Cubic Rb4CrS4 from first principles

This crystal was derived from Rb4MoS4 (P-43m; itself a randomly generated crystal) by replacing Mo by Cr.

How was it computed?
PBEsol: plane-wave DFT (Quantum ESPRESSO), gave the structure
PET-OMat-S: machine-learned potential, relaxed for itself
LDA: plane-wave DFT (VASP), at the PBEsol geometry

Computing times, on virtual CPUs of a shared server
Method | k-points | One run
PBEsol (Quantum ESPRESSO) | 5×5×5 | 2.1 min on 6 CPUs
LDA (VASP) | 5×5×5 | not given
PET-OMat-S | n/a | under 1 s on 1 CPU
One run is the wall time to compute the 9-atom cell from scratch, at fixed geometry with those k-points, plus any analysis of its bands, orbitals and charges, which differs between methods.

The formation energy's elemental references include the S8 molecule. In PBEsol, the conduction edge lies off the points of symmetry and was only roughly located, which at times puts the electron mass 10% or more off. The spins were started parallel, and another order may lie lower.

Where are the atoms?
The crystal is cubic (P-43m). Its primitive cell in POSCAR format:
Rb4CrS4
1.0
0 -6.5224 0
6.5224 0 0
0 0 6.5224
S Rb Cr
4 4 1
Direct
0.306 0.694 0.306
0.694 0.306 0.306
0.306 0.306 0.694
0.694 0.694 0.694
0.7898 0.7898 0.2102
0.2102 0.2102 0.2102
0.7898 0.2102 0.7898
0.2102 0.7898 0.7898
0.5 0.5 0.5

What does the calculation predict?
Property | PBEsol | PET-OMat-S | LDA
Band gap (eV) | 0.48 | n/a | 0.35
Formation energy (eV/atom) | −0.947 | −0.947 | n/a
Spin moment per atom (μB) | 0.22 | n/a | 0.22
Volume per atom (Å³) | 30.83 | 33.35 | n/a
Bulk modulus (GPa) | n/a | 12 | n/a
Harmonic-mean electron mass (m_e) | 1.546 | n/a | 1.267
Harmonic-mean hole mass (m_e) | 2.56 | n/a | 2.40

In PBEsol the valence edge is mainly Cr d and S p. In VASP, PBEsol gives a harmonic-mean electron mass of 1.413 m_e.

What is known of its stability?
At 0 K, PET-OMat-S finds no imaginary vibration in a supercell of 72 atoms.